Relaxed structures from a DFT study of Ga on Si's site at the Si core of the basal 30° Shockley partial in SiC (P63mc)

They can include metastable forms and reference structures, such as a clean host or a free molecule. Learned potentials proposed many of the starting structures, and made any amorphous part.

The defect in the dipole's cell (C448GaSi447, charge -1), relaxed in r2SCAN:
896
Lattice="19.1785 -20.1684 -0.681 18.2296 20.1684 0.7312 0 0 12.3107" pbc="T T T"
Si 11.869 0.265 0.048
Si 20.814 -2.2 0.135
C 15.395 -0.33 0.088
C 17.272 -17.956 0.189
Si 20.834 -17.333 0.194
C 20.888 -15.442 0.248
C 20.894 -5.355 0.244
Si 19.104 -4.729 0.23
C 19.047 -2.835 0.16
C 24.432 -2.808 0.188
Si 15.492 -2.219 0.194
Si 26.218 -2.114 0.202
C 15.554 -15.434 0.283
Si 19.112 -14.809 0.258
C 19.141 -12.914 0.29
C 24.502 -12.927 0.314
Si 15.584 -12.289 0.324
Si 20.925 -12.29 0.291
C 15.593 -10.403 0.325
C 20.932 -10.399 0.303
Si 17.369 -9.772 0.302
Si 22.713 -9.763 0.324
C 17.362 -7.879 0.285
C 22.704 -7.864 0.318
Si 15.583 -7.261 0.299
Si 20.918 -7.244 0.285
C 15.562 -5.375 0.272
Si 13.782 -4.756 0.312
Si 24.473 -4.695 0.28
C 13.741 -2.862 0.277
Si 10.25 -2.318 0.338
C 13.807 -12.902 0.363
C 10.257 -10.387 0.427
C 26.288 -10.405 0.385
Si 12.037 -9.774 0.376
C 12.033 -7.891 0.357
Si 10.253 -7.286 0.418
Si 26.285 -7.21 0.392
C 10.249 -5.413 0.422
C 26.279 -5.303 0.359
Si 28.071 -9.768 0.451
C 28.066 -7.858 0.477
Si 8.479 -4.785 0.496
C 8.486 -2.906 0.536
C 31.675 -5.356 0.598
Si 29.893 -4.705 0.553
C 29.942 -2.822 0.627
Si 8.667 0.248 0.592
C 3.22 -2.845 0.666
Si 4.998 -2.221 0.65
Si 31.747 -2.184 0.699
C 5.074 -0.327 0.748
Si 3.325 0.312 0.777
Si 35.425 0.321 0.834
C 31.882 -0.293 0.863
Si 30.11 0.341 0.906
C 3.426 2.203 0.873
Si 7.05 2.788 0.938
C 8.848 2.115 0.989
C 30.207 2.239 1.027
Si 33.737 2.844 0.957
C 7.09 4.685 0.996
Si 5.303 5.338 0.964
Si 7.112 7.861 1.041
Si 28.473 2.941 1.14
Si 10.698 5.297 1.123
Si 32.016 5.373 1.066
C 10.69 7.211 1.124
C 28.494 4.823 1.177
Si 26.714 5.417 1.24
C 26.71 7.3 1.233
Si 12.473 7.853 1.206
Si 28.489 7.906 1.173
C 12.465 9.752 1.216
Si 24.927 10.399 1.228
C 24.928 12.282 1.224
Si 12.472 12.922 1.248
C 24.993 2.26 1.314
C 12.497 4.683 1.259
C 23.179 4.756 1.323
Si 16.078 5.349 1.329
Si 21.405 5.372 1.344
C 16.052 7.245 1.284
C 21.383 7.266 1.31
Si 17.829 7.875 1.305
Si 23.153 7.898 1.285
C 17.818 9.765 1.293
C 23.149 9.779 1.267
Si 14.249 10.389 1.262
Si 19.597 10.399 1.293
C 14.254 12.289 1.282
C 19.604 12.292 1.3
Si 17.828 12.915 1.308
Si 23.158 12.908 1.27
C 17.853 14.804 1.339
C 23.174 14.792 1.301
Si 16.081 15.439 1.338
Si 21.41 15.431 1.337
Si 25.093 0.358 1.42
C 14.34 2.189 1.424
C 19.704 2.216 1.431
Si 12.525 2.786 1.355
Si 17.919 2.836 1.429
Si 23.226 2.863 1.37
C 17.865 4.726 1.36
C 16.135 17.333 1.398
Si 17.922 17.964 1.416
C 23.339 -0.292 1.522
Si 19.804 0.32 1.538
C 18.008 19.859 1.493
C 18.055 -0.322 1.578
Si 14.452 0.298 1.601
C 19.932 -17.959 1.719
Si 18.165 -17.329 1.737
C 16.392 -2.846 1.734
C 21.725 -2.823 1.696
Si 18.149 -2.21 1.688
Si 23.5 -2.176 1.685
C 12.662 -0.352 1.695
C 18.216 -15.439 1.792
Si 16.445 -14.806 1.822
Si 21.792 -14.815 1.796
C 21.819 -12.916 1.828
Si 18.251 -12.29 1.834
C 18.26 -10.402 1.84
Si 20.038 -9.768 1.839
C 14.695 -7.879 1.847
C 20.03 -7.873 1.826
Si 18.248 -7.253 1.817
C 18.224 -5.365 1.782
C 23.578 -5.341 1.82
Si 16.441 -4.739 1.794
Si 21.782 -4.717 1.776
C 27.194 -2.736 1.821
Si 12.828 -2.234 1.808
C 16.472 -12.912 1.854
Si 12.926 -12.273 1.913
Si 23.606 -12.293 1.85
C 12.929 -10.394 1.906
C 23.61 -10.397 1.869
Si 14.703 -9.771 1.867
Si 25.394 -9.759 1.914
C 25.387 -7.85 1.921
Si 12.914 -7.266 1.884
Si 23.597 -7.232 1.861
C 12.894 -5.379 1.868
Si 11.114 -4.758 1.944
Si 27.186 -4.656 1.905
Si 9.364 -9.774 1.975
C 9.362 -7.897 1.962
Si 7.589 -7.276 2.022
Si 28.963 -7.227 2.036
C 7.598 -5.4 2.046
C 11.067 -2.832 1.951
C 28.971 -5.329 2.055
Si 5.838 -4.75 2.105
Si 7.665 -2.259 2.117
Si 29.021 -2.149 2.141
Si 32.583 -4.723 2.159
C 5.876 -2.856 2.163
C 32.642 -2.83 2.226
Si 2.347 -2.209 2.216
C 7.827 -0.367 2.195
Si 34.435 -2.2 2.265
C 2.421 -0.314 2.293
Si 0.667 0.318 2.315
Si 6.026 0.287 2.277
C 29.166 -0.265 2.428
C 34.54 -0.306 2.365
Si 32.783 0.33 2.392
C 6.126 2.175 2.444
Si 4.344 2.82 2.429
C 32.853 2.222 2.494
C 4.395 4.713 2.487
Si 9.781 2.727 2.62
Si 31.095 2.86 2.555
C 9.791 4.645 2.626
C 31.129 4.753 2.613
Si 8.001 5.309 2.559
C 8.008 7.221 2.585
C 27.593 2.376 2.696
Si 29.375 5.428 2.688
C 29.381 7.306 2.704
Si 9.792 7.85 2.653
C 9.787 9.754 2.68
Si 11.569 10.392 2.746
Si 25.838 2.925 2.818
C 25.822 4.799 2.8
Si 13.396 5.329 2.8
Si 24.053 5.399 2.845
C 13.375 7.23 2.761
C 24.042 7.285 2.821
Si 15.155 7.866 2.811
Si 20.494 7.884 2.847
Si 25.819 7.903 2.777
C 15.144 9.758 2.807
C 20.486 9.771 2.831
C 25.815 9.779 2.759
Si 16.926 10.394 2.829
Si 22.263 10.402 2.81
C 11.569 12.297 2.773
C 16.933 12.29 2.843
C 22.268 12.291 2.812
Si 15.153 12.915 2.831
Si 20.495 12.915 2.839
C 11.607 2.135 2.897
C 22.356 2.23 2.933
C 15.191 4.713 2.868
C 20.527 4.736 2.895
Si 18.747 5.36 2.891
C 18.721 7.255 2.851
C 15.181 14.805 2.862
C 20.517 14.802 2.87
Si 18.749 15.436 2.888
C 18.796 17.33 2.945
C 25.942 -0.284 2.972
Si 22.449 0.333 3.044
Si 27.59 0.554 3.049
C 17.036 2.206 2.977
Si 15.24 2.824 2.951
Si 20.579 2.846 2.955
C 15.402 -0.334 3.133
C 20.698 -0.312 3.097
Si 17.148 0.31 3.091
C 19.048 -2.834 3.241
Si 20.815 -2.199 3.215
C 17.272 -17.956 3.268
Si 20.836 -17.333 3.27
C 20.889 -15.442 3.325
Si 19.113 -14.809 3.335
C 15.563 -5.376 3.347
C 20.895 -5.355 3.323
Si 19.105 -4.729 3.309
C 13.742 -2.867 3.334
C 24.428 -2.802 3.265
Si 15.491 -2.222 3.26
Si 26.207 -2.134 3.274
Si 11.792 0.255 3.296
C 15.555 -15.433 3.362
C 13.808 -12.902 3.441
C 19.142 -12.913 3.367
C 24.499 -12.924 3.391
Si 15.585 -12.289 3.4
Si 20.925 -12.29 3.368
C 15.593 -10.403 3.399
C 20.932 -10.399 3.38
Si 17.369 -9.772 3.379
Si 22.714 -9.763 3.402
C 12.033 -7.891 3.434
C 17.362 -7.879 3.361
C 22.705 -7.864 3.397
Si 15.583 -7.261 3.377
Si 20.918 -7.244 3.363
C 26.279 -5.302 3.438
Si 13.783 -4.758 3.385
Si 24.472 -4.696 3.357
C 10.257 -10.387 3.506
C 26.287 -10.405 3.463
Si 12.037 -9.774 3.452
Si 28.07 -9.768 3.529
Si 10.253 -7.287 3.486
Si 26.284 -7.211 3.471
C 10.248 -5.415 3.492
C 28.065 -7.859 3.556
Si 8.476 -4.791 3.585
Si 29.893 -4.698 3.621
C 8.474 -2.917 3.646
Si 10.229 -2.316 3.598
C 31.673 -5.352 3.674
C 3.221 -2.844 3.737
C 29.94 -2.804 3.681
Si 5 -2.221 3.719
Si 31.753 -2.191 3.765
C 5.084 -0.327 3.792
Si 3.33 0.312 3.833
Si 8.594 0.262 3.841
C 31.885 -0.297 3.911
Si 35.425 0.321 3.916
C 3.429 2.202 3.947
Si 30.142 0.342 3.976
Si 7.036 2.803 4.023
Si 33.739 2.845 4.036
Si 5.299 5.343 4.042
C 8.812 2.138 4.086
C 30.204 2.243 4.098
C 7.082 4.695 4.075
Si 32.018 5.373 4.145
Si 7.111 7.86 4.118
C 10.218 -0.507 4.16
Si 28.48 2.97 4.213
C 28.493 4.83 4.24
Si 10.7 5.297 4.197
C 10.691 7.211 4.2
C 12.503 4.688 4.33
Si 26.712 5.418 4.318
C 26.71 7.299 4.31
Si 12.473 7.852 4.284
Si 28.489 7.906 4.251
C 12.465 9.752 4.294
C 23.15 9.777 4.344
Si 14.249 10.39 4.34
Si 24.927 10.399 4.305
C 24.929 12.283 4.3
Si 12.472 12.923 4.326
Si 23.159 12.909 4.346
C 24.997 2.253 4.395
Si 12.538 2.796 4.426
C 17.863 4.725 4.438
C 23.182 4.753 4.401
Si 16.077 5.348 4.407
Si 21.406 5.371 4.422
C 16.052 7.244 4.362
C 21.384 7.265 4.388
Si 17.828 7.875 4.383
Si 23.156 7.895 4.363
C 17.818 9.765 4.371
Si 19.597 10.398 4.371
C 14.253 12.29 4.36
C 19.604 12.292 4.378
Si 17.828 12.915 4.386
C 17.854 14.804 4.418
C 23.174 14.793 4.374
Si 16.081 15.438 4.416
Si 21.41 15.431 4.412
Si 25.076 0.352 4.517
C 14.357 2.191 4.496
C 19.701 2.215 4.509
Si 17.916 2.835 4.507
Si 23.225 2.863 4.451
C 16.135 17.333 4.478
Si 17.923 17.964 4.495
C 23.341 -0.297 4.607
Si 19.796 0.319 4.617
C 18.007 19.859 4.576
C 18.038 -0.32 4.657
Si 14.536 0.297 4.664
C 19.936 -17.96 4.796
Si 18.168 -17.329 4.815
C 16.381 -2.842 4.812
C 21.729 -2.823 4.775
Si 18.143 -2.209 4.766
Si 23.502 -2.18 4.769
C 12.847 -0.366 4.752
C 18.218 -15.439 4.87
Si 16.447 -14.805 4.9
Si 21.789 -14.811 4.875
C 16.472 -12.911 4.931
C 21.817 -12.914 4.906
Si 18.252 -12.29 4.911
Si 23.606 -12.294 4.929
C 18.26 -10.401 4.917
C 23.61 -10.398 4.948
Si 14.707 -9.777 4.944
Si 20.038 -9.768 4.916
C 14.706 -7.893 4.925
C 20.029 -7.872 4.903
Si 18.246 -7.252 4.895
Si 23.597 -7.229 4.94
C 12.928 -5.418 4.945
C 18.221 -5.364 4.86
C 23.581 -5.335 4.899
Si 16.436 -4.737 4.872
Si 21.782 -4.717 4.855
C 27.206 -2.722 4.896
Si 12.874 -2.261 4.882
Si 12.924 -12.275 4.991
C 12.929 -10.395 4.984
Si 25.393 -9.759 4.992
C 9.364 -7.889 5.04
C 25.387 -7.849 4.999
Si 12.93 -7.286 4.961
Si 11.154 -4.838 5.018
Si 27.19 -4.652 4.983
C 11.167 -3.008 5.021
Si 9.366 -9.77 5.053
Si 7.588 -7.278 5.101
Si 28.964 -7.223 5.112
C 7.59 -5.404 5.126
C 28.975 -5.32 5.129
Si 5.828 -4.756 5.184
Si 32.58 -4.722 5.237
C 5.844 -2.869 5.243
Si 7.602 -2.251 5.199
Si 29.053 -2.158 5.22
C 32.634 -2.826 5.304
Si 2.355 -2.209 5.293
Si 34.431 -2.201 5.343
C 7.615 -0.358 5.296
C 2.442 -0.313 5.369
C 34.525 -0.306 5.44
Si 0.679 0.318 5.392
Si 5.929 0.303 5.368
Si 27.639 0.55 5.417
C 29.28 -0.294 5.523
Si 32.764 0.329 5.475
C 6.101 2.188 5.525
Si 4.333 2.832 5.509
C 32.847 2.22 5.57
Si 31.091 2.86 5.64
C 4.388 4.72 5.565
Si 8.003 5.31 5.636
Si 9.8 2.74 5.688
C 9.797 4.652 5.703
C 31.127 4.752 5.69
C 8.008 7.221 5.663
Si 9.793 7.849 5.731
C 27.622 2.37 5.777
Si 29.371 5.419 5.771
C 13.374 7.228 5.84
C 29.378 7.299 5.78
C 9.787 9.753 5.758
C 25.816 9.78 5.837
Si 11.569 10.393 5.824
C 11.569 12.299 5.85
C 10.244 -0.515 5.9
Si 25.854 2.915 5.904
C 15.189 4.712 5.949
C 25.829 4.791 5.877
Si 13.394 5.325 5.881
Si 24.057 5.395 5.924
C 18.721 7.255 5.928
C 24.044 7.283 5.899
Si 15.154 7.865 5.889
Si 20.495 7.884 5.924
Si 25.82 7.903 5.856
C 15.144 9.758 5.885
C 20.486 9.771 5.908
Si 16.925 10.394 5.907
Si 22.263 10.402 5.888
C 16.932 12.29 5.92
C 22.269 12.292 5.889
Si 15.152 12.915 5.908
Si 20.496 12.915 5.917
C 15.179 14.807 5.939
C 20.519 14.802 5.948
C 11.638 2.154 5.957
C 22.355 2.23 6.01
Si 15.236 2.823 6.032
Si 20.578 2.846 6.032
C 20.527 4.736 5.972
Si 18.747 5.36 5.968
Si 18.751 15.436 5.965
C 18.801 17.33 6.023
C 26.056 -0.246 6.068
Si 22.448 0.335 6.126
C 17.034 2.206 6.059
C 15.394 -0.33 6.244
C 20.698 -0.311 6.17
Si 11.868 0.265 6.203
Si 17.145 0.311 6.188
C 17.272 -17.956 6.343
Si 20.835 -17.333 6.35
C 19.049 -2.834 6.316
C 24.448 -2.787 6.342
Si 15.491 -2.219 6.35
Si 20.815 -2.198 6.292
C 15.555 -15.433 6.437
C 20.888 -15.442 6.404
Si 19.113 -14.809 6.414
C 19.141 -12.913 6.445
Si 20.925 -12.29 6.447
C 17.362 -7.879 6.44
Si 20.918 -7.243 6.441
C 15.562 -5.375 6.428
C 20.895 -5.354 6.4
Si 19.105 -4.728 6.386
Si 24.479 -4.687 6.435
C 13.741 -2.862 6.432
Si 26.239 -2.114 6.363
C 13.808 -12.902 6.518
C 24.502 -12.927 6.469
Si 15.585 -12.289 6.479
C 15.593 -10.403 6.48
C 20.932 -10.399 6.458
C 26.288 -10.404 6.54
Si 12.037 -9.774 6.531
Si 17.369 -9.772 6.457
Si 22.714 -9.762 6.479
C 12.033 -7.891 6.512
C 22.705 -7.863 6.474
Si 15.582 -7.261 6.454
Si 26.285 -7.209 6.548
C 26.282 -5.3 6.514
Si 13.782 -4.756 6.468
Si 10.25 -2.318 6.493
C 10.256 -10.387 6.582
Si 28.071 -9.768 6.606
C 28.066 -7.858 6.632
Si 10.253 -7.286 6.573
C 10.249 -5.413 6.577
Si 8.479 -4.785 6.651
Si 29.893 -4.699 6.704
C 8.486 -2.906 6.691
Si 8.667 0.248 6.747
C 31.673 -5.353 6.752
C 3.22 -2.844 6.821
C 29.938 -2.807 6.769
Si 4.998 -2.222 6.806
Si 31.749 -2.186 6.85
C 5.074 -0.327 6.904
Si 3.326 0.312 6.932
C 31.869 -0.293 7.003
Si 35.427 0.321 6.988
C 3.426 2.203 7.028
Si 30.107 0.349 7.075
C 8.848 2.115 7.145
Si 7.05 2.787 7.093
Si 33.739 2.846 7.113
Si 5.303 5.338 7.119
C 30.207 2.241 7.181
C 7.09 4.685 7.151
Si 32.018 5.373 7.223
Si 7.112 7.861 7.196
Si 28.473 2.929 7.304
C 28.49 4.808 7.319
Si 10.698 5.297 7.278
C 10.69 7.211 7.28
Si 28.488 7.906 7.327
C 12.497 4.683 7.415
Si 26.714 5.412 7.399
C 16.052 7.245 7.44
C 26.71 7.296 7.388
Si 12.473 7.853 7.362
Si 23.155 7.895 7.44
C 12.465 9.752 7.372
C 17.818 9.765 7.448
C 23.149 9.777 7.421
Si 14.249 10.39 7.417
Si 19.597 10.398 7.448
Si 24.927 10.399 7.383
C 14.253 12.29 7.437
C 24.928 12.282 7.379
Si 12.472 12.923 7.404
Si 23.159 12.908 7.425
C 24.997 2.26 7.469
Si 12.524 2.786 7.51
Si 23.227 2.863 7.527
C 17.865 4.726 7.515
C 23.182 4.754 7.478
Si 16.078 5.349 7.484
Si 21.407 5.371 7.499
C 21.384 7.265 7.465
Si 17.829 7.875 7.46
C 19.604 12.292 7.455
Si 17.828 12.915 7.464
C 17.854 14.804 7.494
C 23.174 14.792 7.456
Si 16.081 15.438 7.493
Si 21.41 15.431 7.492
Si 25.121 0.367 7.585
C 14.34 2.189 7.579
C 19.705 2.216 7.586
Si 17.919 2.837 7.584
C 16.135 17.333 7.553
Si 17.923 17.964 7.571
C 18.009 19.859 7.647
C 18.055 -0.321 7.732
C 23.361 -0.287 7.666
Si 19.804 0.32 7.693
C 21.732 -2.819 7.849
Si 18.149 -2.21 7.843
Si 23.509 -2.17 7.844
Si 14.452 0.298 7.757
C 19.932 -17.959 7.874
Si 18.165 -17.329 7.893
C 18.216 -15.439 7.947
C 18.224 -5.365 7.937
Si 16.441 -4.739 7.949
Si 21.784 -4.714 7.931
C 16.392 -2.846 7.889
C 12.662 -0.352 7.85
Si 16.445 -14.807 7.978
Si 21.792 -14.815 7.952
C 16.471 -12.913 8.009
C 21.819 -12.916 7.983
Si 18.251 -12.29 7.989
Si 23.606 -12.293 8.006
C 18.26 -10.402 7.995
C 23.61 -10.397 8.024
Si 14.703 -9.771 8.022
Si 20.038 -9.768 7.994
C 14.695 -7.88 8.002
C 20.03 -7.873 7.981
Si 12.913 -7.266 8.039
Si 18.248 -7.253 7.972
Si 23.598 -7.229 8.016
C 12.894 -5.379 8.023
C 23.582 -5.335 7.973
C 27.2 -2.732 7.978
Si 12.828 -2.234 7.964
Si 12.924 -12.274 8.067
C 12.929 -10.395 8.061
Si 9.364 -9.775 8.131
Si 25.394 -9.759 8.069
C 9.362 -7.897 8.118
C 25.388 -7.848 8.076
Si 11.114 -4.758 8.1
Si 27.189 -4.654 8.063
C 11.067 -2.832 8.107
Si 7.589 -7.276 8.178
Si 28.964 -7.225 8.19
C 7.598 -5.4 8.201
C 28.973 -5.326 8.207
Si 5.838 -4.75 8.261
Si 32.582 -4.722 8.314
C 5.876 -2.856 8.319
Si 7.665 -2.259 8.273
Si 29.028 -2.145 8.301
C 32.641 -2.829 8.379
Si 2.347 -2.209 8.371
Si 34.435 -2.2 8.419
C 7.827 -0.367 8.351
C 2.421 -0.314 8.448
Si 6.026 0.287 8.432
C 34.538 -0.306 8.512
Si 0.667 0.318 8.47
Si 32.781 0.331 8.543
C 29.18 -0.269 8.574
C 6.126 2.175 8.6
C 32.851 2.222 8.646
Si 4.344 2.82 8.585
C 4.395 4.713 8.642
Si 31.091 2.86 8.719
Si 8.001 5.31 8.715
C 8.008 7.221 8.74
C 27.592 2.382 8.843
Si 9.781 2.727 8.775
C 9.791 4.645 8.781
C 31.128 4.753 8.766
Si 29.371 5.423 8.84
Si 9.793 7.85 8.808
C 9.787 9.754 8.835
C 13.375 7.23 8.916
C 29.379 7.303 8.853
Si 25.818 7.902 8.933
C 25.815 9.779 8.914
Si 11.569 10.393 8.901
C 11.57 12.298 8.928
Si 25.842 2.923 8.981
C 15.191 4.713 9.024
C 20.527 4.736 9.05
C 25.822 4.799 8.957
Si 13.396 5.329 8.956
Si 18.747 5.36 9.046
Si 24.054 5.398 9.003
C 18.721 7.255 9.006
C 24.041 7.285 8.977
Si 15.155 7.866 8.967
Si 20.495 7.883 9.002
C 15.144 9.758 8.962
C 20.486 9.771 8.985
Si 16.926 10.394 8.985
Si 22.263 10.402 8.965
C 16.933 12.29 8.998
C 22.267 12.291 8.966
Si 15.153 12.915 8.986
Si 20.495 12.915 8.995
C 15.18 14.806 9.017
C 20.517 14.802 9.025
Si 18.748 15.436 9.043
C 25.953 -0.284 9.127
C 11.607 2.135 9.052
C 17.036 2.206 9.132
C 22.359 2.23 9.088
Si 15.24 2.824 9.107
Si 20.581 2.846 9.11
C 18.795 17.33 9.101
C 20.702 -0.311 9.245
Si 17.149 0.31 9.246
Si 22.457 0.334 9.196
Si 27.61 0.558 9.215
C 15.402 -0.334 9.288
C 17.271 -17.957 9.423
Si 20.836 -17.333 9.425
C 19.05 -2.833 9.395
C 24.432 -2.799 9.421
Si 15.491 -2.222 9.415
Si 20.817 -2.198 9.369
Si 26.214 -2.129 9.438
C 15.553 -15.434 9.517
C 20.888 -15.442 9.481
Si 19.113 -14.81 9.491
C 19.141 -12.914 9.523
C 24.5 -12.924 9.547
Si 20.925 -12.29 9.524
C 20.932 -10.399 9.535
Si 17.369 -9.772 9.534
C 17.362 -7.879 9.516
Si 15.583 -7.261 9.532
Si 20.918 -7.244 9.517
C 15.563 -5.376 9.502
C 20.895 -5.354 9.476
Si 13.783 -4.758 9.54
Si 19.105 -4.728 9.464
Si 24.474 -4.693 9.514
C 13.742 -2.867 9.489
Si 11.792 0.255 9.451
C 13.806 -12.902 9.596
Si 15.584 -12.289 9.556
C 15.593 -10.403 9.555
C 26.288 -10.405 9.618
Si 12.037 -9.775 9.607
Si 22.714 -9.763 9.557
C 12.033 -7.891 9.589
C 22.705 -7.864 9.55
Si 10.253 -7.287 9.641
Si 26.285 -7.209 9.626
C 10.248 -5.415 9.648
C 26.28 -5.301 9.594
C 10.257 -10.388 9.661
Si 28.07 -9.767 9.684
C 28.066 -7.858 9.71
Si 8.476 -4.791 9.74
C 31.675 -5.354 9.829
Si 29.895 -4.699 9.776
C 8.474 -2.917 9.802
C 29.945 -2.813 9.832
Si 10.229 -2.316 9.753
C 3.221 -2.844 9.892
Si 4.999 -2.221 9.875
Si 31.753 -2.186 9.921
C 5.083 -0.326 9.947
Si 3.329 0.312 9.989
Si 8.594 0.262 9.997
C 31.898 -0.294 10.055
Si 30.142 0.334 10.139
Si 35.422 0.32 10.07
C 3.428 2.202 10.103
C 8.812 2.138 10.241
Si 7.036 2.803 10.178
Si 33.737 2.844 10.192
C 7.082 4.695 10.231
Si 5.299 5.343 10.198
C 10.218 -0.507 10.316
C 30.2 2.241 10.254
Si 32.015 5.373 10.301
Si 7.111 7.861 10.274
Si 28.468 2.966 10.382
C 28.495 4.837 10.388
Si 10.7 5.297 10.352
C 10.691 7.211 10.356
Si 12.473 7.852 10.439
Si 28.488 7.904 10.405
C 12.465 9.752 10.45
C 12.503 4.688 10.486
Si 26.712 5.419 10.476
C 16.052 7.244 10.518
C 21.383 7.265 10.543
C 26.708 7.301 10.465
Si 17.828 7.875 10.538
Si 23.154 7.898 10.518
C 17.818 9.765 10.526
C 23.149 9.779 10.499
Si 14.249 10.389 10.495
Si 19.597 10.398 10.526
Si 24.927 10.399 10.46
C 14.254 12.289 10.515
C 19.604 12.292 10.533
C 24.929 12.283 10.455
Si 12.473 12.923 10.482
Si 17.827 12.915 10.542
Si 23.159 12.909 10.501
C 23.174 14.793 10.529
C 24.999 2.25 10.554
Si 12.538 2.796 10.582
Si 23.231 2.861 10.608
C 17.864 4.725 10.593
C 23.181 4.754 10.557
Si 16.077 5.348 10.562
Si 21.407 5.371 10.577
C 17.853 14.804 10.573
Si 16.08 15.439 10.572
Si 21.41 15.431 10.567
C 16.133 17.334 10.633
Si 25.085 0.342 10.691
C 14.357 2.191 10.651
C 19.703 2.215 10.663
Si 17.917 2.834 10.662
Si 17.921 17.964 10.651
C 18.005 19.859 10.73
C 18.04 -0.32 10.81
C 23.334 -0.297 10.755
Si 14.537 0.297 10.819
Si 19.799 0.319 10.77
C 21.727 -2.824 10.929
Si 18.143 -2.209 10.92
Si 23.501 -2.179 10.926
C 12.847 -0.366 10.907
C 19.935 -17.96 10.951
Si 18.167 -17.33 10.97
C 18.217 -15.44 11.025
Si 21.789 -14.811 11.03
Si 18.246 -7.252 11.05
C 18.221 -5.364 11.014
Si 16.437 -4.737 11.027
Si 21.783 -4.718 11.009
C 16.382 -2.842 10.967
Si 12.874 -2.261 11.037
Si 16.445 -14.806 11.055
C 16.471 -12.911 11.087
C 21.817 -12.914 11.061
Si 12.923 -12.275 11.146
Si 18.251 -12.29 11.067
Si 23.606 -12.294 11.084
C 12.929 -10.395 11.139
C 18.259 -10.402 11.073
C 23.61 -10.398 11.103
Si 14.707 -9.777 11.1
Si 20.038 -9.768 11.071
Si 25.394 -9.759 11.147
C 14.706 -7.893 11.08
C 20.029 -7.872 11.058
Si 12.93 -7.286 11.116
Si 23.597 -7.231 11.094
C 12.928 -5.418 11.1
C 23.579 -5.341 11.051
Si 27.19 -4.646 11.14
C 27.209 -2.721 11.055
Si 9.366 -9.771 11.208
C 9.365 -7.889 11.196
C 25.387 -7.85 11.154
Si 11.154 -4.838 11.174
C 11.167 -3.008 11.176
Si 7.588 -7.278 11.257
Si 28.965 -7.222 11.267
C 7.59 -5.405 11.281
C 28.976 -5.321 11.285
Si 5.828 -4.756 11.339
Si 32.579 -4.721 11.393
C 5.843 -2.869 11.398
Si 7.602 -2.251 11.354
Si 2.354 -2.209 11.448
Si 29.073 -2.158 11.382
C 32.632 -2.825 11.46
Si 34.429 -2.2 11.499
C 7.615 -0.358 11.451
C 2.441 -0.313 11.524
Si 0.677 0.317 11.547
Si 5.929 0.303 11.524
C 34.525 -0.306 11.597
Si 32.762 0.327 11.63
Ga 27.648 0.532 11.618
C 29.389 -0.353 11.673
C 6.101 2.188 11.68
C 32.846 2.22 11.725
Si 4.333 2.832 11.664
C 4.388 4.72 11.72
Si 9.8 2.74 11.843
Si 31.086 2.857 11.793
C 31.125 4.751 11.845
Si 8.003 5.311 11.792
C 8.008 7.221 11.818
C 27.615 2.467 11.943
C 9.797 4.652 11.858
Si 29.368 5.419 11.925
C 29.378 7.3 11.936
Si 9.793 7.849 11.886
C 9.787 9.753 11.913
C 25.816 4.809 12.033
Si 13.394 5.325 12.037
C 13.374 7.228 11.995
Si 15.154 7.865 12.045
Si 25.818 7.904 12.011
C 15.144 9.757 12.04
C 25.816 9.782 11.992
Si 11.569 10.393 11.979
Si 22.263 10.403 12.043
C 11.57 12.298 12.005
C 22.269 12.293 12.044
C 10.244 -0.515 12.055
C 11.638 2.154 12.112
Si 25.86 2.928 12.06
C 15.189 4.712 12.104
C 20.526 4.736 12.127
Si 18.747 5.36 12.123
Si 24.053 5.403 12.079
C 18.721 7.255 12.084
C 24.039 7.29 12.055
Si 20.495 7.884 12.08
C 20.486 9.771 12.063
Si 16.926 10.394 12.062
C 16.932 12.29 12.075
Si 15.152 12.916 12.064
Si 20.496 12.915 12.072
C 15.178 14.807 12.095
C 20.519 14.803 12.103
Si 18.75 15.437 12.121
C 25.957 -0.293 12.244
C 17.035 2.206 12.214
C 22.354 2.229 12.165
Si 15.237 2.822 12.187
Si 20.579 2.846 12.187
C 18.8 17.331 12.178
C 20.694 -0.313 12.325
Si 17.146 0.311 12.343
Si 22.445 0.332 12.278
